Relaxed structures: Y4Sb2Te3

Hydrostatic pressure was applied to Y4Sb2Te3. The atoms and the lattice relaxed at each pressure.

Y4Sb2Te3 (P-43m), at 2 GPa, relaxed in r2SCAN:
{"group": "P-43m", "cell": {"a": 7.008}, "sites": [["Sb", "1a", 0, 0, 0], ["Sb", "1b", 0.5, 0.5, 0.5], ["Te", "3d", 0, 0, 0.5], ["Y", "4e", 0.2451, 0.2451, 0.2451]]}

Y4Sb2Te3 (P-43m), at 2 GPa, relaxed in PBE:
{"group": "P-43m", "cell": {"a": 6.994}, "sites": [["Sb", "1a", 0, 0, 0], ["Sb", "1b", 0.5, 0.5, 0.5], ["Te", "3d", 0, 0, 0.5], ["Y", "4e", 0.248, 0.248, 0.248]]}

Y4Sb2Te3 (P-43m), at 4 GPa, relaxed in r2SCAN (doubtful):
{"group": "P-43m", "cell": {"a": 6.897}, "sites": [["Sb", "1a", 0, 0, 0], ["Sb", "1b", 0.5, 0.5, 0.5], ["Te", "3d", 0, 0, 0.5], ["Y", "4e", 0.2488, 0.2488, 0.2488]]}

Y4Sb2Te3 (P-43m), at 4 GPa, relaxed in PBE:
{"group": "P-43m", "cell": {"a": 6.877}, "sites": [["Sb", "1a", 0, 0, 0], ["Sb", "1b", 0.5, 0.5, 0.5], ["Te", "3d", 0, 0, 0.5], ["Y", "4e", 0.2521, 0.2521, 0.2521]]}

Y4Sb2Te3 (P-43m), at 8 GPa, relaxed in r2SCAN:
{"group": "P-43m", "cell": {"a": 6.731}, "sites": [["Sb", "1a", 0, 0, 0], ["Sb", "1b", 0.5, 0.5, 0.5], ["Te", "3d", 0, 0, 0.5], ["Y", "4e", 0.2534, 0.2534, 0.2534]]}

Y4Sb2Te3 (P-43m), at 8 GPa, relaxed in PBE:
{"group": "P-43m", "cell": {"a": 6.723}, "sites": [["Sb", "1a", 0, 0, 0], ["Sb", "1b", 0.5, 0.5, 0.5], ["Te", "3d", 0, 0, 0.5], ["Y", "4e", 0.2544, 0.2544, 0.2544]]}
